Relaxed surfaces of Rh3Ti4 (I4/mmm)

Miller indices refer to the conventional cell with roughly a = 3.0 Å, c = 22.8 Å. A slab's termination, or an adsorbate's site, needn't be the most stable one. Unless it was free, the lattice is the bulk crystal's, which may come from another functional.

A (107) slab (15 Rh and 20 Ti atoms), relaxed in r2SCAN:
35
Lattice="3.1066 0 0 -1.5533 15.373 0 0 0 23.6108" pbc="T T F"
Ti 1.553 4.118 7.31
Ti 0 10.953 7.345
Ti 0 15.257 7.312
Ti 0 6.603 7.428
Rh 0 2 7.565
Rh 1.553 13.094 7.627
Rh 1.553 8.815 7.653
Ti 1.553 2.102 9.567
Ti 0 4.419 9.588
Rh 1.553 6.583 9.606
Ti 0 8.794 9.588
Ti 0 13.13 9.597
Rh 1.553 15.26 9.589
Rh 1.553 10.969 9.652
Ti 0 2.244 11.842
Rh 1.553 4.453 11.817
Ti 0 6.605 11.786
Rh 1.553 8.781 11.805
Ti 0 10.957 11.825
Rh 1.553 13.11 11.794
Ti 0 15.319 11.768
Ti 0 0.088 14.044
Rh 1.553 2.303 14.022
Ti 0 4.433 14.014
Rh 1.553 6.594 13.958
Ti 0 8.768 14.022
Rh 1.553 10.98 14.005
Ti 0 13.143 14.022
Rh 1.553 0.189 16.046
Rh 1.553 4.469 15.984
Rh 1.553 8.748 15.957
Ti 0 10.959 16.183
Ti 0 2.305 16.299
Ti 0 6.61 16.266
Ti 1.553 13.445 16.301
